Relaxed crystal structures

CuF3 (I4/mcm), relaxed in r2SCAN:
{"group": "I4/mcm", "cell": {"a": 5.131, "c": 7.463}, "sites": [["Cu", "4c", 0, 0, 0], ["F", "4a", 0, 0, 0.25], ["F", "8h", 0.1866, 0.6866, 0]]}

KCuF4 (I4/mcm), relaxed in r2SCAN:
{"group": "I4/mcm", "cell": {"a": 5.156, "c": 12.39}, "sites": [["K", "4b", 0, 0.5, 0.25], ["Cu", "4c", 0, 0, 0], ["F", "8h", 0.184, 0.684, 0], ["F", "8f", 0, 0, 0.1495]]}

TlCuF4 (I4/mcm), relaxed in r2SCAN:
{"group": "I4/mcm", "cell": {"a": 5.216, "c": 12.66}, "sites": [["Tl", "4b", 0, 0.5, 0.25], ["Cu", "4c", 0, 0, 0], ["F", "8h", 0.1911, 0.6911, 0], ["F", "8f", 0, 0, 0.1464]]}

CsCuF4 (I4/mcm), relaxed in HSE06:
{"group": "I4/mcm", "cell": {"a": 5.393, "c": 13.203}, "sites": [["Cs", "4b", 0, 0.5, 0.25], ["Cu", "4c", 0, 0, 0], ["F", "8h", 0.2185, 0.7185, 0], ["F", "8f", 0, 0, 0.1393]]}
